Relaxed structures: Pm-3m ScPt(110) on Fm-3m SrS(100)

6 cells of ScPt(110) on 5 of SrS(100), with [001] along [01-3]; the film is strained by +2.6% and −3.2% in the plane and +1.0% along its normal. The learned potential PET-MAD placed the film on the substrate, for up to three pairs of terminations. DFT then relaxed up to 6 Å on each side of the interface, with the rest of the substrate held and the rest of the film rigid, and the same atoms of each slab alone.

The interface (30 Pt, 30 S, 30 Sc and 30 Sr atoms), relaxed in r2SCAN+rVV10:
120
Lattice="4.2603 8.5205 0 -8.5205 4.2603 0 0 0 40.32" pbc="T T F"
S -8.517 4.264 6.544
S -4.257 4.264 6.544
S 0.004 4.264 6.544
S -4.257 8.524 6.544
S 0.004 8.524 6.544
Sr -2.126 2.133 6.59
Sr -6.387 6.393 6.59
Sr -2.126 6.393 6.59
Sr 2.134 6.393 6.59
Sr -2.126 10.653 6.59
S -2.127 2.134 9.547
Sr -8.516 4.264 9.531
Sr -4.255 4.264 9.531
Sr 0.005 4.264 9.531
S -6.387 6.395 9.547
S -2.127 6.395 9.547
S 2.133 6.395 9.547
Sr -4.255 8.524 9.531
Sr 0.005 8.524 9.531
S -2.127 10.655 9.547
S 0 0 12.554
Sr -2.13 2.13 12.554
S -4.26 4.26 12.554
S 0 4.26 12.554
Sr -6.39 6.39 12.554
Sr -2.13 6.39 12.554
Sr 2.13 6.39 12.554
S -4.26 8.521 12.554
S 0 8.521 12.554
Sr -2.13 10.651 12.554
Sr 0 0 15.566
S -2.13 2.13 15.566
Sr -4.26 4.26 15.566
Sr 0 4.26 15.566
S -6.39 6.39 15.566
S -2.13 6.39 15.566
S 2.13 6.39 15.566
Sr -4.26 8.521 15.566
Sr 0 8.521 15.566
S -2.13 10.651 15.566
Sr -6.389 6.383 18.546
S -4.303 8.568 18.535
Sr -2.098 2.095 18.584
S -4.235 4.219 18.569
S -0.021 4.295 18.586
Sr -2.173 6.429 18.592
Sr 2.1 6.441 18.567
S -0.019 8.534 18.601
Sr -2.13 10.633 18.567
S -4.24 12.755 18.551
Sr -4.138 4.188 21.507
Sr -0.044 4.298 21.517
S -6.349 6.362 21.452
Sr -4.494 8.601 21.488
S -1.948 2.054 21.613
Sr -8.345 4.242 21.554
S -2.358 6.503 21.603
S 2.045 6.551 21.641
Sr -0.078 8.536 21.666
S -2.146 10.568 21.663
Sc -1.163 1.914 24.28
Sc -3.463 6.762 24.283
Sc 2.065 7.321 24.285
Sc -2.398 9.854 24.297
Pt -6.603 6.53 24.591
Sc -5.244 4.067 24.725
Pt -2.377 4.324 24.723
Pt -0.816 7.297 24.702
Pt -5.137 9.152 24.671
Pt 0.426 9.98 24.691
Pt -3.792 12.309 24.695
Sc 0.479 4.684 24.822
Pt -3.027 8.26 26.716
Pt 2.611 8.971 26.745
Pt -0.409 3.199 26.835
Sc -7.382 5.167 26.827
Pt -4.361 5.524 26.794
Pt 1.325 6.212 26.832
Sc -5.854 7.858 26.837
Sc -0.214 8.63 26.846
Sc -4.471 10.743 26.799
Pt -1.739 11.086 26.829
Sc -3.122 2.929 26.863
Sc -1.624 5.81 26.868
Sc -0.967 1.897 29.179
Sc -5.228 4.028 29.179
Pt -2.388 4.383 29.179
Sc 0.453 4.738 29.179
Pt -6.648 6.513 29.179
Sc -3.808 6.868 29.179
Pt -0.967 7.223 29.179
Sc 1.873 7.578 29.179
Pt -5.228 9.353 29.179
Sc -2.387 9.708 29.179
Pt 0.453 10.063 29.179
Pt -3.808 12.193 29.179
Sc -3.096 2.962 31.491
Pt -0.256 3.317 31.545
Sc -7.357 5.092 31.491
Pt -4.516 5.447 31.545
Sc -1.676 5.802 31.491
Pt 1.164 6.157 31.545
Sc -5.936 7.932 31.491
Pt -3.096 8.287 31.545
Sc -0.256 8.642 31.491
Pt 2.584 8.997 31.545
Sc -4.516 10.772 31.491
Pt -1.676 11.127 31.545
Pt -2.389 4.383 33.621
Pt -6.649 6.513 33.621
Pt -0.969 7.223 33.621
Pt -5.229 9.354 33.621
Pt 0.451 10.064 33.621
Pt -3.809 12.194 33.621
Sc -0.969 1.899 33.828
Sc -5.229 4.029 33.828
Sc 0.451 4.739 33.828
Sc -3.809 6.869 33.828
Sc 1.871 7.579 33.828
Sc -2.389 9.71 33.828

The strained slab of Pm-3m ScPt(110) alone (30 Pt and 30 Sc atoms), relaxed in r2SCAN+rVV10:
60
Lattice="4.2603 8.5205 0 -8.5205 4.2603 0 0 0 22.4" pbc="T T F"
Sc -0.947 1.896 6.505
Sc -5.205 4.025 6.506
Sc 0.473 4.736 6.506
Sc -3.787 6.866 6.505
Sc 1.893 7.576 6.506
Sc -2.368 9.707 6.505
Pt -2.365 4.38 6.735
Pt -6.626 6.51 6.735
Pt -0.945 7.22 6.735
Pt -5.205 9.35 6.735
Pt 0.474 10.06 6.735
Pt -3.785 12.191 6.735
Pt -0.231 3.312 8.807
Pt -4.49 5.444 8.807
Pt 1.19 6.152 8.808
Pt -3.071 8.283 8.807
Pt 2.61 8.994 8.807
Pt -1.651 11.121 8.809
Sc -3.082 2.963 8.867
Sc -7.342 5.093 8.867
Sc -1.662 5.804 8.867
Sc -5.923 7.934 8.867
Sc -0.243 8.643 8.867
Sc -4.503 10.774 8.867
Sc -1.008 1.926 11.201
Sc -5.269 4.056 11.201
Pt -2.429 4.411 11.201
Sc 0.412 4.766 11.201
Pt -6.689 6.542 11.201
Sc -3.849 6.897 11.201
Pt -1.008 7.252 11.201
Sc 1.832 7.607 11.201
Pt -5.269 9.382 11.201
Sc -2.429 9.737 11.201
Pt 0.412 10.092 11.201
Pt -3.849 12.222 11.201
Sc -3.137 2.99 13.513
Sc -7.398 5.12 13.513
Sc -1.717 5.831 13.513
Sc -5.978 7.961 13.513
Sc -0.297 8.671 13.513
Sc -4.558 10.801 13.513
Pt -0.297 3.346 13.567
Pt -4.558 5.476 13.567
Pt 1.123 6.186 13.567
Pt -3.137 8.316 13.567
Pt 2.543 9.026 13.567
Pt -1.717 11.156 13.567
Pt -2.43 4.412 15.643
Pt -6.691 6.542 15.643
Pt -1.01 7.252 15.643
Pt -5.27 9.383 15.643
Pt 0.41 10.092 15.643
Pt -3.85 12.223 15.643
Sc -1.01 1.928 15.85
Sc -5.27 4.058 15.85
Sc 0.41 4.768 15.85
Sc -3.85 6.898 15.85
Sc 1.83 7.608 15.85
Sc -2.43 9.738 15.85
